Relaxed structures from a DFT study of one K atom on free-standing monolayer 1H-WSe2 with a vacancy of one W and all its six Se neighbours

They can include metastable forms and reference structures, such as a clean host or a free molecule. Learned potentials proposed many of the starting structures, and made any amorphous part.

A slab (KSe48W26, net moment 1 μB), relaxed in r2SCAN+rVV10:
75
Lattice="14.8463 8.5715 0 -14.8463 8.5715 0 0 0 17" pbc="T T F"
Se -8.184 4.725 6.519
Se -4.848 4.663 6.546
Se -1.572 4.748 6.485
Se 1.569 4.747 6.49
Se 4.853 4.672 6.545
Se 8.18 4.724 6.531
Se -9.933 7.582 6.468
Se -6.586 7.592 6.527
Se -3.274 7.635 6.534
Se 3.276 7.631 6.532
Se 6.597 7.589 6.534
Se 9.949 7.559 6.485
Se -0.001 7.697 6.532
Se -8.371 10.444 6.545
Se 8.383 10.438 6.546
Se -4.971 10.49 6.533
Se 4.978 10.479 6.527
Se -1.62 10.604 6.544
Se 1.615 10.598 6.545
Se -3.327 13.411 6.489
Se 3.314 13.382 6.468
Se -2.881 1.663 6.6
Se 2.9 1.691 6.596
Se -0.014 13.786 6.595
W -4.751 2.743 8.193
W 4.757 2.751 8.185
W -1.296 2.986 8.19
W 1.286 2.981 8.191
W -9.876 5.702 8.169
W -6.532 5.673 8.183
W -3.24 5.696 8.187
W 3.241 5.695 8.19
W 6.529 5.668 8.192
W 9.854 5.691 8.193
W -0.002 5.763 8.193
W -11.605 8.238 8.16
W 11.612 8.2 8.19
W -8.288 8.526 8.178
W 8.293 8.529 8.187
W -4.948 8.573 8.188
W 1.647 8.65 8.189
W 4.947 8.569 8.188
W -1.644 8.655 8.192
W -6.668 11.392 8.189
W 6.667 11.392 8.183
W -3.312 11.488 8.19
W 3.319 11.486 8.177
W -0.005 11.648 8.185
W -1.94 14.538 8.191
W 1.909 14.502 8.159
Se -2.869 1.657 9.791
Se 2.877 1.66 9.781
Se -8.196 4.732 9.832
Se -4.855 4.671 9.83
Se 4.85 4.669 9.835
Se -6.597 7.592 9.84
Se -3.278 7.633 9.844
Se 3.278 7.633 9.845
Se 6.597 7.593 9.844
Se -8.376 10.433 9.829
Se 8.373 10.44 9.83
Se -4.971 10.488 9.845
Se 4.972 10.488 9.84
Se -1.619 10.608 9.835
Se 1.622 10.609 9.829
Se 0.002 13.821 9.779
Se -1.58 4.75 9.888
Se 1.578 4.747 9.886
Se 8.177 4.721 9.853
Se -9.953 7.572 9.867
Se 9.943 7.565 9.888
Se 0 7.7 9.853
Se -3.322 13.403 9.886
Se 3.312 13.405 9.867
K -0.024 0.013 10.532

A slab (KSe48W26, net moment 1 μB), relaxed in r2SCAN+rVV10:
75
Lattice="14.8463 8.5715 0 -14.8463 8.5715 0 0 0 17" pbc="T T F"
Se -8.181 4.723 6.529
Se -4.86 4.672 6.542
Se 4.858 4.672 6.542
Se 8.179 4.723 6.529
Se -1.601 4.752 6.464
Se 1.599 4.752 6.464
Se -9.952 7.558 6.488
Se -6.6 7.594 6.53
Se -3.283 7.644 6.524
Se 3.281 7.644 6.524
Se 6.599 7.594 6.53
Se 9.95 7.558 6.487
Se -0.001 7.695 6.516
Se -8.375 10.438 6.542
Se 8.373 10.439 6.542
Se -4.976 10.492 6.531
Se 4.974 10.492 6.531
Se -1.616 10.614 6.543
Se 1.614 10.614 6.543
Se -3.327 13.409 6.483
Se 3.325 13.409 6.483
Se -11.934 10.239 6.593
Se 11.931 10.24 6.593
Se -0.001 13.818 6.597
W -1.334 2.975 8.156
W 1.332 2.975 8.156
W -9.856 5.69 8.19
W -6.533 5.674 8.187
W -3.24 5.703 8.175
W -0.001 5.741 8.166
W 3.238 5.703 8.175
W 6.531 5.674 8.186
W 9.854 5.689 8.19
W -11.623 8.195 8.19
W 11.621 8.196 8.189
W -8.295 8.532 8.187
W 8.293 8.532 8.187
W -4.952 8.573 8.186
W 4.951 8.573 8.186
W -1.648 8.651 8.18
W 1.646 8.651 8.18
W -10.087 11.316 8.182
W 10.085 11.316 8.182
W -6.674 11.393 8.19
W 6.672 11.393 8.19
W -3.314 11.491 8.184
W 3.312 11.491 8.184
W -0.001 11.659 8.19
W -1.939 14.53 8.188
W 1.938 14.53 8.188
Se -2.877 1.663 9.777
Se 2.874 1.663 9.777
Se -4.848 4.673 9.826
Se 4.846 4.673 9.826
Se -6.598 7.595 9.843
Se -3.278 7.635 9.837
Se 3.276 7.635 9.837
Se 6.596 7.595 9.843
Se -0.001 7.681 9.829
Se -8.379 10.438 9.833
Se 8.377 10.438 9.832
Se -4.973 10.489 9.842
Se 4.971 10.489 9.842
Se -1.619 10.604 9.827
Se 1.617 10.604 9.827
Se -0.001 13.83 9.789
Se -8.178 4.722 9.85
Se -1.582 4.738 9.864
Se 1.58 4.738 9.864
Se 8.176 4.722 9.85
Se -9.947 7.565 9.883
Se 9.945 7.565 9.883
Se -3.325 13.401 9.885
Se 3.323 13.401 9.885
K -0.001 17.121 10.536
